Relaxed structures: Pnma PtGe(101) on F-43m YPtSb(110)

3 cells of PtGe(101) on 3 of YPtSb(110), with [10-1] along [1-1-2]; the film is strained by +2.1% and −4.1% in the plane and +0.5% along its normal. The learned potential PET-MAD placed the film on the substrate, for up to three pairs of terminations. DFT then relaxed up to 6 Å on each side of the interface, with the rest of the substrate held and the rest of the film rigid, and the same atoms of each slab alone.

The interface (36 Ge, 66 Pt, 30 Sb and 30 Y atoms), relaxed in r2SCAN+rVV10:
162
Lattice="4.6425 6.5655 0 -9.285 6.5655 0 0 0 48" pbc="T T F"
Sb -6.965 6.561 6.787
Sb -2.322 6.561 6.787
Sb 2.32 6.561 6.787
Y -2.319 3.272 6.887
Y -6.962 9.838 6.887
Y -2.319 9.838 6.887
Pt -4.64 4.957 7.082
Pt 0.002 4.957 7.082
Pt -4.64 11.523 7.082
Y 0 0.022 9.211
Pt -2.324 1.679 9.191
Sb -0.001 3.266 9.217
Y -4.642 6.588 9.211
Y 0 6.588 9.211
Pt -6.966 8.244 9.191
Pt -2.324 8.244 9.191
Sb -4.643 9.832 9.217
Sb -0.001 9.832 9.217
Y -2.321 3.283 11.529
Y 2.321 3.283 11.529
Pt -4.643 4.924 11.529
Pt 0 4.924 11.529
Sb -6.964 6.566 11.529
Sb -2.321 6.566 11.529
Sb 2.321 6.565 11.529
Y -2.321 9.848 11.529
Pt -4.643 11.49 11.529
Y 0 0 13.85
Pt -2.321 1.641 13.85
Sb -4.643 3.283 13.85
Sb 0 3.283 13.85
Y -4.643 6.566 13.85
Y 0 6.566 13.85
Pt -6.964 8.207 13.85
Pt -2.321 8.207 13.85
Sb -4.643 9.848 13.85
Y -2.321 3.283 16.171
Y 2.321 3.283 16.171
Pt -4.643 4.924 16.171
Pt 0 4.924 16.171
Sb -6.964 6.566 16.171
Sb -2.321 6.566 16.171
Sb 2.321 6.565 16.171
Y -2.321 9.848 16.171
Pt -4.643 11.49 16.171
Y 0 0 18.493
Pt -2.321 1.641 18.493
Sb -4.643 3.283 18.493
Sb 0 3.283 18.493
Y -4.643 6.566 18.493
Y 0 6.566 18.493
Pt -6.964 8.207 18.493
Pt -2.321 8.207 18.493
Sb -4.643 9.848 18.493
Y -2.321 3.283 20.814
Y 2.321 3.283 20.814
Pt -4.643 4.924 20.814
Pt 0 4.924 20.814
Sb -6.964 6.566 20.814
Sb -2.321 6.566 20.814
Sb 2.321 6.565 20.814
Y -2.321 9.848 20.814
Pt -4.643 11.49 20.814
Y 0 0 23.135
Pt -2.321 1.641 23.135
Sb -4.643 3.283 23.135
Sb 0 3.283 23.135
Y -4.643 6.566 23.135
Y 0 6.566 23.135
Pt -6.964 8.207 23.135
Pt -2.321 8.207 23.135
Sb -4.643 9.848 23.135
Y 2.283 3.327 25.428
Pt -4.629 4.966 25.45
Y -2.323 9.879 25.411
Pt -4.66 11.504 25.369
Y -2.27 3.288 25.474
Pt -0.017 4.979 25.49
Sb -6.913 6.595 25.464
Sb -2.366 6.579 25.465
Sb 2.292 6.591 25.515
Pt -2.425 8.19 27.65
Sb -4.654 9.737 27.643
Sb 0.035 9.761 27.602
Pt -6.928 8.202 27.68
Y -4.572 13.065 27.702
Pt -2.244 1.604 27.779
Sb 0.037 3.287 27.802
Y -0.141 6.568 27.863
Y -4.701 6.412 28.054
Ge -1.586 8.963 29.923
Ge -7.351 7.152 30.024
Pt 0.206 4.67 30.124
Ge 1.702 6.605 30.099
Pt 0.963 9.022 30.096
Pt -5.859 9.105 30.113
Pt -6.66 4.803 30.241
Pt -2.797 6.885 30.171
Ge -4.468 11.146 30.18
Pt 4.057 6.952 30.358
Ge -4.192 4.924 30.799
Ge -1.205 2.764 30.861
Ge 1.661 3.344 31.702
Ge -4.52 7.774 31.721
Ge -1.439 5.613 31.754
Ge 0.377 8.185 32.377
Ge -2.618 10.437 32.475
Pt -2.887 3.646 32.643
Ge 3.499 6.069 32.599
Pt -5.122 10.215 32.629
Pt -5.805 5.847 32.73
Pt 1.027 5.764 32.675
Pt -2.074 8.024 32.726
Pt 0.23 1.563 32.763
Pt 1.652 3.384 34.293
Pt -1.476 5.552 34.288
Ge -7.052 7.518 34.314
Pt 2.33 7.745 34.266
Pt -4.575 7.786 34.301
Pt -0.714 9.918 34.294
Pt -3.814 12.104 34.273
Ge -0.876 3.155 34.388
Ge -3.945 5.345 34.384
Ge 0.985 5.763 35.163
Ge -2.11 7.952 35.163
Ge -5.205 10.14 35.163
Ge 3.801 6.479 35.947
Ge 0.706 8.668 35.947
Ge -2.389 10.857 35.947
Ge 1.015 2.537 36.743
Ge -2.08 4.726 36.743
Ge -5.175 6.914 36.743
Pt -1.469 2.308 36.819
Pt -4.564 4.497 36.819
Pt 2.424 4.522 36.827
Pt -7.659 6.686 36.819
Pt -0.671 6.711 36.827
Pt -3.766 8.899 36.827
Pt -0.108 4.234 38.427
Pt -3.203 6.423 38.427
Pt 3.777 6.44 38.415
Pt -6.298 8.611 38.427
Pt 0.682 8.629 38.415
Pt -2.413 10.817 38.415
Ge 1.321 6.245 38.625
Ge -1.774 8.434 38.625
Ge -4.869 10.622 38.625
Ge -1.454 2.322 39.378
Ge -4.548 4.511 39.378
Ge -7.644 6.699 39.378
Ge 1.389 3.062 40.338
Ge -1.706 5.251 40.338
Ge -4.801 7.439 40.338
Pt -0.001 1.098 40.873
Pt -3.096 3.287 40.873
Pt -6.192 5.475 40.873
Pt 0.801 5.514 40.873
Pt -2.294 7.703 40.873
Pt -5.389 9.892 40.873
Ge 3.245 5.686 41.224
Ge 0.15 7.875 41.224
Ge -2.945 10.063 41.224

The strained slab of Pnma PtGe(101) alone (36 Ge and 36 Pt atoms), relaxed in r2SCAN+rVV10:
72
Lattice="4.6425 6.5655 0 -9.285 6.5655 0 0 0 25.6" pbc="T T F"
Ge 1.585 6.637 7.057
Ge -1.508 8.826 7.061
Ge -4.603 11.016 7.064
Pt 4.011 6.788 7.415
Pt 0.919 8.973 7.414
Pt -2.176 11.163 7.415
Pt 0.197 4.679 7.531
Pt -2.896 6.868 7.532
Pt -5.993 9.057 7.533
Ge -1.198 2.705 8.08
Ge -4.293 4.894 8.08
Ge -7.388 7.082 8.079
Ge 1.627 3.421 8.996
Ge -1.466 5.608 8.997
Ge -4.561 7.797 8.996
Ge 3.501 6.067 9.679
Ge 0.407 8.255 9.679
Ge -2.688 10.444 9.679
Pt 0.256 1.483 9.951
Pt -2.84 3.672 9.951
Pt -5.934 5.861 9.952
Pt 1.068 5.907 9.964
Pt -2.026 8.096 9.964
Pt -5.121 10.285 9.964
Pt 1.647 3.442 11.54
Pt -1.448 5.631 11.54
Pt -4.543 7.82 11.54
Ge -0.839 3.212 11.621
Ge -3.934 5.401 11.621
Ge -7.029 7.589 11.621
Pt 2.394 7.796 11.554
Pt -0.701 9.984 11.554
Pt -3.796 12.173 11.554
Ge 1.007 5.818 12.416
Ge -2.088 8.007 12.416
Ge -5.183 10.195 12.416
Ge 3.823 6.534 13.2
Ge 0.728 8.723 13.2
Ge -2.367 10.911 13.2
Ge 1.038 2.592 13.995
Ge -2.057 4.781 13.995
Ge -5.152 6.969 13.995
Pt -1.447 2.363 14.071
Pt -4.542 4.552 14.071
Pt 2.446 4.577 14.079
Pt -7.637 6.74 14.071
Pt -0.649 6.766 14.079
Pt -3.744 8.954 14.079
Pt -0.086 4.289 15.68
Pt -3.181 6.478 15.68
Pt 3.799 6.495 15.667
Pt -6.276 8.666 15.68
Pt 0.704 8.683 15.667
Pt -2.391 10.872 15.667
Ge 1.343 6.3 15.878
Ge -1.752 8.489 15.878
Ge -4.847 10.677 15.878
Ge -1.431 2.377 16.63
Ge -4.526 4.565 16.63
Ge -7.621 6.754 16.63
Ge 1.411 3.117 17.59
Ge -1.684 5.306 17.59
Ge -4.779 7.494 17.59
Pt 0.021 1.153 18.125
Pt -3.074 3.342 18.125
Pt -6.169 5.53 18.125
Pt 0.823 5.569 18.126
Pt -2.272 7.758 18.126
Pt -5.367 9.946 18.126
Ge 3.267 5.741 18.477
Ge 0.172 7.93 18.477
Ge -2.923 10.118 18.477

The interface (36 Ge, 66 Pt, 30 Sb and 30 Y atoms), relaxed in r2SCAN+rVV10:
162
Lattice="4.6425 6.5655 0 -9.285 6.5655 0 0 0 48" pbc="T T F"
Sb -6.965 6.561 6.697
Sb -2.322 6.561 6.697
Sb 2.32 6.561 6.697
Y -2.319 3.272 6.798
Y -6.962 9.838 6.798
Y -2.319 9.838 6.798
Pt -4.64 4.957 6.993
Pt 0.002 4.957 6.993
Pt -4.64 11.523 6.993
Y 0 0.022 9.122
Pt -2.324 1.679 9.102
Sb -0.001 3.266 9.127
Y -4.642 6.588 9.122
Y 0 6.588 9.122
Pt -6.966 8.244 9.102
Pt -2.324 8.244 9.102
Sb -4.643 9.832 9.127
Sb -0.001 9.832 9.127
Y -2.321 3.283 11.439
Y 2.321 3.283 11.439
Pt -4.643 4.924 11.439
Pt 0 4.924 11.439
Sb -6.964 6.566 11.439
Sb -2.321 6.566 11.439
Sb 2.321 6.565 11.439
Y -2.321 9.848 11.439
Pt -4.643 11.49 11.439
Y 0 0 13.761
Pt -2.321 1.641 13.761
Sb -4.643 3.283 13.761
Sb 0 3.283 13.761
Y -4.643 6.566 13.761
Y 0 6.566 13.761
Pt -6.964 8.207 13.761
Pt -2.321 8.207 13.761
Sb -4.643 9.848 13.761
Y -2.321 3.283 16.082
Y 2.321 3.283 16.082
Pt -4.643 4.924 16.082
Pt 0 4.924 16.082
Sb -6.964 6.566 16.082
Sb -2.321 6.566 16.082
Sb 2.321 6.565 16.082
Y -2.321 9.848 16.082
Pt -4.643 11.49 16.082
Y 0 0 18.403
Pt -2.321 1.641 18.403
Sb -4.643 3.283 18.403
Sb 0 3.283 18.403
Y -4.643 6.566 18.403
Y 0 6.566 18.403
Pt -6.964 8.207 18.403
Pt -2.321 8.207 18.403
Sb -4.643 9.848 18.403
Y -2.321 3.283 20.724
Y 2.321 3.283 20.724
Pt -4.643 4.924 20.724
Pt 0 4.924 20.724
Sb -6.964 6.566 20.724
Sb -2.321 6.566 20.724
Sb 2.321 6.565 20.724
Y -2.321 9.848 20.724
Pt -4.643 11.49 20.724
Y 0 0 23.046
Pt -2.321 1.641 23.046
Sb -4.643 3.283 23.046
Sb 0 3.283 23.046
Y -4.643 6.566 23.046
Y 0 6.566 23.046
Pt -6.964 8.207 23.046
Pt -2.321 8.207 23.046
Sb -4.643 9.848 23.046
Y -2.283 3.311 25.329
Pt -4.658 4.949 25.339
Y -2.363 9.844 25.34
Pt -4.658 11.492 25.323
Pt 0.013 4.968 25.418
Sb -6.95 6.565 25.389
Sb -2.331 6.561 25.404
Sb 2.285 6.558 25.397
Y -6.95 9.845 25.354
Sb -0.006 9.684 27.345
Sb 0.148 3.218 27.638
Pt 2.291 8.171 27.58
Sb -4.635 9.683 27.616
Pt -6.92 8.13 27.663
Pt -2.334 8.13 27.666
Y -4.72 12.99 27.721
Y -4.627 6.399 27.876
Y -0.072 6.469 27.981
Ge -7.151 6.696 29.727
Ge -1.235 2.067 29.785
Ge -4.119 4.196 29.75
Pt -0.133 4.413 30.006
Pt -2.511 6.114 30.006
Ge -1.602 8.454 30.084
Ge -4.361 10.633 30.153
Ge 1.832 5.908 30.336
Pt 1.016 8.405 30.363
Pt -5.788 8.658 30.516
Pt 4.373 6.44 30.593
Pt -1.902 10.945 30.558
Ge -4.454 6.941 31.642
Pt -0.164 6.622 32.031
Ge 1.568 2.589 32.063
Ge -1.617 4.69 32.077
Pt -3.208 8.959 32.115
Pt -0.87 2.321 32.219
Pt 2.993 4.54 32.156
Pt -4.091 4.603 32.257
Pt -7.04 6.721 32.256
Ge 1.229 8.655 32.878
Ge 4.368 6.496 33.096
Ge -1.855 10.893 33.062
Ge -1.546 7.959 33.728
Ge 1.513 5.811 33.764
Ge -4.623 10.182 33.831
Ge -0.304 3.206 34.541
Ge -3.416 5.401 34.537
Ge -6.427 7.616 34.495
Pt 2.19 3.445 34.702
Pt -7.879 5.627 34.745
Pt -0.915 5.629 34.682
Pt -3.962 7.834 34.71
Pt 2.888 7.772 34.697
Pt -0.166 9.895 34.69
Pt 0.829 1.524 36.259
Pt -2.266 3.713 36.259
Pt -5.361 5.901 36.259
Pt 1.584 5.858 36.331
Pt -1.511 8.047 36.331
Pt -4.606 10.235 36.331
Ge 4.062 6.09 36.432
Ge 0.967 8.279 36.432
Ge -2.128 10.467 36.432
Ge 2.207 3.466 37.197
Ge -0.888 5.654 37.197
Ge -3.983 7.843 37.197
Ge -0.615 2.759 37.999
Ge -3.71 4.947 37.999
Ge -6.806 7.136 37.999
Pt 0.056 0.417 38.778
Pt -3.039 2.605 38.778
Pt 0.74 4.674 38.849
Pt -6.134 4.794 38.778
Pt -2.355 6.862 38.849
Pt -5.45 9.051 38.849
Ge 2.172 6.695 38.86
Ge -0.923 8.884 38.86
Ge -4.018 11.072 38.86
Pt 3.324 5.044 40.336
Pt 0.229 7.232 40.336
Pt -2.866 9.421 40.336
Pt -0.585 2.79 40.521
Pt -3.681 4.978 40.521
Pt -6.776 7.167 40.521
Ge 1.931 3.074 40.745
Ge -1.164 5.263 40.745
Ge -4.259 7.451 40.745
Ge 0.034 0.397 41.311
Ge -3.061 2.585 41.311
Ge -6.156 4.774 41.311

The strained slab of Pnma PtGe(101) alone (36 Ge and 36 Pt atoms), relaxed in r2SCAN+rVV10:
72
Lattice="4.6425 6.5655 0 -9.285 6.5655 0 0 0 25.6" pbc="T T F"
Ge -0.986 2.256 6.991
Ge -4.081 4.444 6.991
Ge -7.176 6.633 6.991
Ge 1.783 6.173 7.491
Ge -1.312 8.361 7.492
Ge -4.407 10.55 7.492
Pt 4.276 6.415 7.805
Pt 1.181 8.603 7.805
Pt -1.914 10.792 7.805
Pt 0.391 4.206 7.91
Pt -2.703 6.394 7.91
Pt -5.799 8.583 7.91
Ge 1.512 2.507 9.348
Ge -1.583 4.696 9.349
Ge -4.678 6.884 9.348
Pt 2.921 4.501 9.449
Pt -0.174 6.689 9.449
Pt -3.269 8.878 9.449
Pt -0.985 2.259 9.524
Pt -4.08 4.448 9.524
Pt -7.175 6.636 9.524
Ge 4.288 6.436 10.306
Ge 1.193 8.624 10.306
Ge -1.902 10.813 10.306
Ge 1.492 5.76 11.104
Ge -1.603 7.949 11.104
Ge -4.699 10.137 11.104
Ge -0.354 3.147 11.842
Ge -3.449 5.336 11.842
Ge -6.544 7.525 11.842
Pt 2.129 3.373 11.996
Pt -0.966 5.561 11.995
Pt -4.061 7.75 11.996
Pt 2.87 7.716 12.026
Pt -0.225 9.905 12.026
Pt -3.32 12.093 12.026
Pt 0.768 1.46 13.569
Pt -2.327 3.648 13.569
Pt -5.423 5.837 13.569
Pt 1.523 5.794 13.641
Pt -1.572 7.982 13.641
Pt -4.667 10.171 13.641
Ge 4 6.026 13.742
Ge 0.906 8.214 13.742
Ge -2.19 10.403 13.742
Ge 2.146 3.401 14.507
Ge -0.949 5.59 14.507
Ge -4.044 7.778 14.507
Ge -0.676 2.694 15.309
Ge -3.772 4.883 15.309
Ge -6.867 7.071 15.309
Pt -0.005 0.352 16.088
Pt -3.1 2.541 16.088
Pt -6.195 4.729 16.088
Pt 0.679 4.609 16.159
Ge 2.111 6.631 16.17
Pt -2.416 6.798 16.159
Ge -0.985 8.819 16.17
Pt -5.511 8.986 16.159
Ge -4.08 11.008 16.17
Pt 3.263 4.979 17.646
Pt 0.168 7.168 17.646
Pt -2.927 9.356 17.646
Pt -0.646 2.725 17.832
Pt -3.742 4.914 17.832
Pt -6.837 7.102 17.832
Ge 1.87 3.01 18.055
Ge -1.225 5.198 18.055
Ge -4.32 7.386 18.055
Ge -0.027 0.332 18.621
Ge -3.122 2.521 18.621
Ge -6.217 4.709 18.621
